Relaxed structures from a DFT study of the aqueous equilibrium [In(H2O)6]³⁺ ⇌ [In(OH)(H2O)5]²⁺ + H⁺

They can include metastable forms and fragments. Learned potentials proposed many of the starting structures.

A dissolved species (12 H, 1 In and 6 O atoms, charge +3, singlet), relaxed in B3LYP-D4 in a continuum of water:
19
pbc="F F F"
In 0.087 0.028 -0.059
O 1.477 -1.348 -1.052
O 0.137 -1.177 1.776
O -1.274 1.497 0.841
O 0.13 1.265 -1.868
O -1.594 -1.137 -0.861
O 1.842 1.126 0.663
H 2.351 -1.429 -0.63
H 1.15 -2.256 -1.185
H -0.652 -1.101 2.342
H 0.29 -2.13 1.645
H -0.932 1.946 1.636
H -2.153 1.152 1.08
H 0.284 0.787 -2.702
H -0.658 1.821 -2.009
H -2.198 -0.646 -1.447
H -2.155 -1.57 -0.191
H 1.973 1.112 1.628
H 1.894 2.06 0.392

A dissolved species (14 H, 1 In and 7 O atoms, charge +3, singlet), relaxed in B3LYP-D4 in a continuum of water:
22
pbc="F F F"
In 0.016 -0.033 -0.093
O 2.027 0.953 -0.203
O -1.054 -0.792 -1.952
O -0.799 1.559 1.264
O -0.266 1.712 -1.528
O 0.907 -0.7 1.907
O -1.689 -1.262 0.684
O 1.211 -1.844 -0.631
H 2.079 -1.91 -0.194
H -1.233 1.221 2.067
H 0.417 -1.391 2.386
H 2.712 0.521 0.337
H -1.867 -1.132 1.632
H -1.202 -1.753 -1.972
H -1.186 1.868 -1.801
H -1.437 2.165 0.848
H -2.541 -1.126 0.232
H 2.041 1.893 0.052
H 0.062 2.57 -1.205
H 1.044 0.019 2.548
H 1.376 -1.966 -1.582
H -0.617 -0.573 -2.793

A dissolved species (16 H, 1 In and 8 O atoms, charge +3, singlet), relaxed in B3LYP-D4 in a continuum of water:
25
pbc="F F F"
In -0.033 0.041 -0.032
O 1.988 0.055 -1.252
O 1.039 1.881 0.818
O -0.938 0.501 2.058
O -0.175 1.73 -1.617
O -2.244 0.513 -0.354
O -1.073 -1.985 0.581
O 1.463 -1.106 1.242
O -0.295 -1.244 -1.888
H 2.73 0.488 -0.796
H 2.31 -0.83 -1.492
H 1.818 1.681 1.364
H 1.338 2.514 0.143
H -0.424 1.134 2.586
H -1.077 -0.274 2.628
H -1.031 1.805 -2.07
H 0.493 1.622 -2.316
H -2.66 0.006 -1.072
H -2.797 0.373 0.433
H -0.587 -2.55 1.204
H -1.959 -1.875 0.965
H 2.363 -0.738 1.245
H 1.203 -1.175 2.177
H -0.379 -0.74 -2.715
H -1.072 -1.827 -1.842

A dissolved species (12 H, 1 In and 6 O atoms, charge +3, singlet), relaxed in B3LYP-D4 in a continuum of water:
19
pbc="F F F"
In -0.089 0.018 -0.068
O -1.976 -1.05 0.26
O -1.243 1.878 -0.194
O 1.766 1.101 -0.506
O -0.411 -0.268 -2.216
O 0.967 -1.902 0.099
O 0.13 0.369 2.092
H -2.69 -0.528 0.669
H -1.907 -1.873 0.777
H -1.166 2.362 -1.036
H -1.065 2.524 0.512
H 1.801 2.015 -0.169
H 2.583 0.666 -0.2
H 0.392 -0.277 -2.767
H -0.918 -1.065 -2.454
H 1.605 -1.959 0.833
H 1.442 -2.192 -0.701
H -0.263 -0.315 2.664
H 1.043 0.495 2.405

A dissolved species (12 H, 1 In and 6 O atoms, charge +3, singlet), relaxed in B3LYP-D4 in a continuum of water:
19
pbc="F F F"
In -0.087 0.003 -0.065
O -1.975 -1.061 0.265
O -1.242 1.865 -0.19
O 1.774 1.071 -0.522
O -0.404 -0.255 -2.217
O 0.965 -1.915 0.107
O 0.131 0.36 2.093
H -2.688 -0.536 0.673
H -1.907 -1.882 0.784
H -1.126 2.374 -1.013
H -1.097 2.491 0.542
H 1.757 2.029 -0.342
H 2.575 0.725 -0.088
H 0.397 -0.419 -2.747
H -1.043 -0.948 -2.463
H 1.608 -1.968 0.837
H 1.436 -2.209 -0.694
H -0.085 -0.396 2.668
H 1.012 0.671 2.37

A dissolved species with 12 outer waters (36 H, 1 In and 18 O atoms, charge +3, singlet), relaxed in B3LYP-D4 in a continuum of water:
55
pbc="F F F"
In -0.493 0.238 0.466
O -2.369 -0.917 0.445
O -1.628 2.062 0.938
O 1.321 1.474 0.414
O -0.829 0.551 -1.701
O 0.618 -1.603 -0.014
O -0.377 -0.136 2.63
H -2.518 -1.297 -0.463
H -2.303 -1.657 1.099
H -2.064 2.418 0.111
H -1.003 2.768 1.25
H 1.165 2.335 0.894
H 2.144 1.046 0.788
H 0.034 0.652 -2.177
H -1.338 -0.227 -2.075
H 0.748 -2.217 0.767
H 1.518 -1.46 -0.426
H -0.943 -0.923 2.831
H 0.543 -0.393 2.928
O 0.887 -3.17 2.118
H 1.391 -3.995 2.048
H 1.422 -2.554 2.674
O -4.441 -1.768 -3.895
H -4.998 -2.548 -3.739
H -4.174 -1.845 -4.825
O -1.741 -2.502 2.54
H -0.886 -2.983 2.449
H -2.279 -2.996 3.176
O 0.44 3.678 1.622
H 0.569 4.544 1.154
H 0.64 3.839 2.557
O -0.48 -3.518 -1.808
H 0.159 -3.671 -2.521
H -0.037 -2.888 -1.2
O -2.639 2.691 -1.448
H -2.372 3.545 -1.822
H -2.012 2.036 -1.822
O 3.464 0.116 1.213
H 3.515 -0.409 0.378
H 4.317 0.565 1.312
O 0.789 6.028 0.316
H 0.018 6.29 -0.212
H 1.523 6.007 -0.318
O 2.97 -1.115 -1.164
H 3.4 -1.798 -1.7
H 2.689 -0.397 -1.781
O 1.749 1.028 -2.346
H 1.765 1.501 -1.487
H 2.076 1.655 -3.009
O 2.068 -1.001 3.264
H 2.688 -0.615 2.596
H 2.467 -0.855 4.134
O -2.335 -1.565 -2.155
H -1.761 -2.367 -2.206
H -3.078 -1.677 -2.797

A dissolved species with 12 outer waters (36 H, 1 In and 18 O atoms, charge +3, singlet), relaxed in B3LYP-D4 in a continuum of water:
55
pbc="F F F"
In -1.183 0.146 0.209
O -3.117 -0.812 0.627
O -2.213 2.083 0.071
O 0.648 1.209 -0.33
O -1.596 -0.069 -1.975
O -0.174 -1.827 0.106
O -0.899 0.333 2.35
H -3.677 -0.857 -0.2
H -2.969 -1.746 0.925
H -2.106 2.434 -0.846
H -1.801 2.763 0.689
H 0.982 1.827 0.377
H 1.438 0.665 -0.617
H -1.518 0.81 -2.423
H -0.971 -0.721 -2.391
H 0.726 -1.813 0.55
H -0.017 -2.064 -0.848
H -1.342 -0.389 2.891
H 0.056 0.351 2.641
O -1.699 2.559 -2.603
H -2.374 2.885 -3.22
H -0.899 3.069 -2.804
O 0.061 -2.085 -2.564
H -0.292 -2.853 -3.038
H 0.97 -1.929 -2.922
O -2.169 -3.188 1.492
H -2.434 -4.096 1.284
H -1.358 -2.996 0.974
O 1.693 0.352 3.001
H 1.959 0.144 3.909
H 2.018 -0.388 2.429
O -4.319 -0.726 -1.749
H -4.604 -1.566 -2.142
H -3.427 -0.556 -2.118
O -1.98 -1.629 3.755
H -2.118 -2.31 3.057
H -2.866 -1.417 4.085
O -1.04 3.819 1.676
H -1.427 3.831 2.565
H -0.122 3.478 1.794
O 2.833 -0.142 -1.001
H 2.823 -0.611 -1.866
H 3.621 0.455 -1.004
O 5.004 1.522 -0.968
H 5.44 1.542 -0.102
H 4.77 2.448 -1.144
O 1.489 2.727 1.707
H 2.293 3.261 1.622
H 1.714 1.964 2.293
O 2.607 -1.535 -3.382
H 3.201 -2.296 -3.488
H 2.699 -1.025 -4.203
O 2.246 -1.571 1.169
H 2.624 -1.108 0.373
H 2.798 -2.352 1.328

A dissolved species with 12 outer waters (40 H, 1 In and 20 O atoms, charge +3, singlet), relaxed in B3LYP-D4 in a continuum of water:
61
pbc="F F F"
In 0.324 0.569 -0.367
O 2.545 0.793 -1.545
O 1.441 2.499 0.412
O -1.088 1.697 1.077
O 0.087 1.994 -2.064
O -2.028 0.265 -1.027
O -0.569 -1.11 0.831
O 1.891 -0.243 1.024
O 0.53 -1.104 -1.839
H 3.26 0.959 -0.894
H 2.811 -0.017 -2.006
H 1.345 2.555 1.388
H 1.03 3.305 0.061
H -0.612 1.89 1.933
H -1.863 1.153 1.293
H -0.845 2.31 -2.207
H 0.338 1.514 -2.896
H -2.151 -0.606 -1.462
H -2.373 0.955 -1.627
H -0.137 -1.976 0.999
H -1.504 -1.193 1.121
H 2.752 0.235 1.031
H 1.601 -0.349 1.967
H 0.644 -0.719 -2.746
H -0.299 -1.651 -1.879
O 0.802 0.353 -4.107
H 1.727 0.462 -4.447
H 0.236 0.23 -4.884
O -2.272 -3.959 0.287
H -2.632 -4.857 0.222
H -1.398 -4.043 0.737
O -1.872 -2.359 -1.895
H -2.049 -3.004 -1.165
H -2.172 -2.78 -2.714
O 0.105 -3.629 1.63
H 0.936 -4.124 1.681
H -0.131 -3.371 2.55
O 4.268 1.064 0.631
H 4.438 1.94 1.013
H 5.105 0.579 0.703
O -2.936 -1.85 1.922
H -3.829 -1.475 1.924
H -2.969 -2.664 1.367
O 0.6 2.169 3.056
H 0.448 2.75 3.817
H 0.782 1.265 3.414
O -0.947 -2.302 3.811
H -1.242 -2.616 4.679
H -1.764 -2.105 3.297
O 1.075 -0.453 3.607
H 0.328 -1.09 3.729
H 1.752 -0.709 4.251
O -2.12 4.101 0.057
H -2.877 4.369 0.6
H -1.76 3.297 0.495
O -2.493 2.732 -2.244
H -2.821 3.224 -3.011
H -2.51 3.352 -1.47
O 3.372 0.712 -4.916
H 3.825 1.19 -4.203
H 3.865 -0.12 -5.001

A dissolved species with 12 outer waters (40 H, 1 In and 20 O atoms, charge +3, singlet), relaxed in B3LYP-D4 in a continuum of water:
61
pbc="F F F"
In -0.077 0.29 -0.554
O 1.702 0.329 -2.052
O 1.175 1.704 0.632
O -0.925 -0.217 1.471
O -0.431 2.206 -1.698
O -2.368 0.857 -0.51
O -2.414 -2.904 -0.809
O 1.338 -1.42 0.096
O -0.941 -1.103 -1.975
H 2.551 0.215 -1.562
H 1.645 -0.463 -2.634
H 0.608 2.083 1.37
H 1.495 2.45 0.063
H -0.845 0.568 2.068
H -0.524 -0.994 1.931
H -1.038 2.13 -2.467
H 0.379 2.705 -1.93
H -2.681 1.027 -1.426
H -2.952 0.16 -0.12
H -1.848 -3.473 -0.238
H -2.97 -2.367 -0.203
H 2.287 -1.129 0.061
H 1.158 -1.784 0.999
H -0.269 -1.539 -2.56
H -1.495 -1.831 -1.536
O 0.272 -2.494 2.311
H 0.671 -2.77 3.149
H -0.057 -3.308 1.854
O 1.387 -3.825 -1.26
H 2.236 -4.27 -1.114
H 1.451 -2.97 -0.77
O 1.958 3.497 -1.264
H 2.812 3.288 -1.675
H 1.974 4.454 -1.11
O 3.762 -0.351 -0.354
H 3.942 0.212 0.44
H 4.568 -0.858 -0.536
O -0.1 3.416 4.957
H 0.024 2.771 5.671
H 0.707 3.955 4.974
O 3.667 1.184 1.861
H 2.764 1.415 1.551
H 4.148 2.025 1.882
O 1.154 -2.059 -3.366
H 1.351 -2.85 -2.813
H 1.144 -2.353 -4.29
O -2.669 3.147 1.04
H -2.46 3.919 0.493
H -2.597 2.375 0.431
O -2.636 1.582 -3.175
H -2.629 0.88 -3.844
H -3.265 2.244 -3.502
O -3.931 -1.072 0.641
H -4.885 -1.063 0.461
H -3.853 -1.054 1.609
O -0.558 2.261 2.511
H -1.331 2.717 2.093
H -0.395 2.676 3.392
O -0.58 -4.435 0.605
H 0.136 -4.417 -0.074
H -0.743 -5.37 0.803
